Relaxed structures: GaAs0.625Sb0.375/In0.5Ga0.5As0.875Sb0.125 on In0.375Al0.625As(001)

Each layer is strained to the substrate's lattice, and an alloy is one quasirandom cell.

Bulk In0.5Ga0.5As0.875Sb0.125, strained in its (001) plane (14 As, 8 Ga, 8 In and 2 Sb atoms), relaxed in r2SCAN+rVV10:
32
Lattice="8.235 0 0 0 8.235 0 0 0 12.04" pbc="T T T"
Ga 4.007 4.151 0.622
Ga 0.135 4.255 0.682
Ga 4.068 8.191 0.709
In 0.014 8.114 0.796
Sb 6.176 4.133 2.055
As 2.086 4.242 2.161
As 6.033 8.221 2.179
As 2.176 8.124 2.28
In 2.094 2.099 3.708
Ga 2.116 6.145 3.72
In 6.134 2.02 3.802
In 6.131 6.215 3.823
As 0.134 6.185 5.172
As 0.021 2.04 5.294
As 3.988 6.078 5.292
As 4.089 2.163 5.412
In 0.037 4.152 6.822
Ga 4.073 4.173 6.82
In 0.064 8.191 6.844
In 4.077 8.19 6.816
As 6.061 4.241 8.252
As 2.174 4.131 8.373
As 6.171 8.107 8.361
As 2.089 8.217 8.473
In 6.05 2.087 9.748
Ga 2.177 2.068 9.75
Ga 6.135 6.139 9.819
Ga 2.096 6.16 9.813
As 0.013 6.107 11.149
Sb 0.103 2.137 11.266
As 4.099 6.186 11.261
As 3.998 2.038 11.368

A superlattice of the two layers (38 As, 36 Ga, 12 In and 10 Sb atoms), relaxed in r2SCAN:
96
Lattice="8.235 0 0 0 8.235 0 0 0 35.5201" pbc="T T T"
Ga 0.045 0.009 0.757
Ga 0.018 4.109 0.765
Ga 4.095 4.126 0.846
Ga 4.076 8.231 0.819
As 6.2 8.232 2.122
As 2.036 0.015 2.205
As 2.03 4.104 2.225
As 6.201 4.122 2.179
Ga 6.258 6.203 3.532
Ga 2.046 2.042 3.62
Ga 6.189 2.033 3.564
Ga 1.974 6.194 3.56
As 4.129 2.012 4.984
As 8.223 2.028 4.992
Sb 4.123 6.201 5.047
As 8.227 6.216 4.999
Ga 8.229 4.119 6.304
Ga 4.124 3.984 6.417
Ga 8.231 0.013 6.465
Ga 4.121 0.112 6.57
As 2.024 0.049 7.928
As 6.211 0.049 7.931
Sb 2.023 4.086 7.933
Sb 6.213 4.087 7.939
Ga 2.057 6.287 9.363
Ga 6.18 6.287 9.358
Ga 1.948 1.965 9.48
Ga 6.289 1.967 9.476
Sb 4.123 2.013 10.954
As 8.232 2.015 10.971
Sb 4.124 6.222 10.957
Sb 8.23 6.207 10.958
Ga -0.001 4.008 12.426
Ga 8.226 0.097 12.49
Ga 4.122 4.109 12.496
Ga 4.132 0.007 12.599
As 2.045 4.08 13.85
As 2.026 0.033 13.89
As 6.194 4.073 13.869
As 6.216 0.035 13.951
Ga 6.277 6.146 15.236
Ga 1.969 6.173 15.189
Ga 2.068 2.056 15.308
Ga 6.17 2.081 15.38
As 0.042 2.125 16.702
As 0.03 6.113 16.666
Sb 4.1 6.187 16.702
As 4.076 2.039 16.774
Ga 0.118 4.13 18.107
Ga 4.006 4.045 18.186
In 0.015 8.229 18.249
Ga 4.093 0.061 18.276
Sb 6.202 4.093 19.572
As 6.072 0.026 19.713
As 2.043 4.176 19.657
As 2.155 8.169 19.785
Ga 2.093 6.139 21.188
In 2.074 2.093 21.28
In 6.15 6.21 21.309
In 6.152 2.027 21.374
As 0.137 6.182 22.694
As 3.985 6.073 22.772
As 0.021 2.038 22.88
As 4.088 2.159 22.958
Ga 4.069 4.183 24.347
In 4.075 8.17 24.344
In 0.039 4.165 24.376
In 0.063 8.172 24.4
As 6.052 4.244 25.796
As 2.181 4.139 25.921
As 6.162 8.099 25.912
As 2.097 8.212 26.024
Ga 2.18 2.071 27.306
In 6.045 2.088 27.303
Ga 6.128 6.132 27.376
Ga 2.1 6.16 27.376
As 0.011 6.099 28.708
Sb 0.104 2.15 28.829
As 4.097 6.184 28.83
As 3.996 2.041 28.942
Ga 4.003 4.157 30.247
Ga 0.137 4.265 30.308
Ga 4.066 8.185 30.327
In 0.013 8.112 30.382
Sb 6.172 4.144 31.688
As 2.088 4.263 31.805
As 6.046 8.205 31.78
As 2.156 8.108 31.891
In 2.084 2.088 33.304
In 6.14 2.001 33.4
Ga 2.103 6.167 33.4
In 6.138 6.227 33.466
As 0.023 2.054 34.914
As 0.11 6.183 34.887
As 4.085 2.069 34.999
As 4.009 6.169 34.969
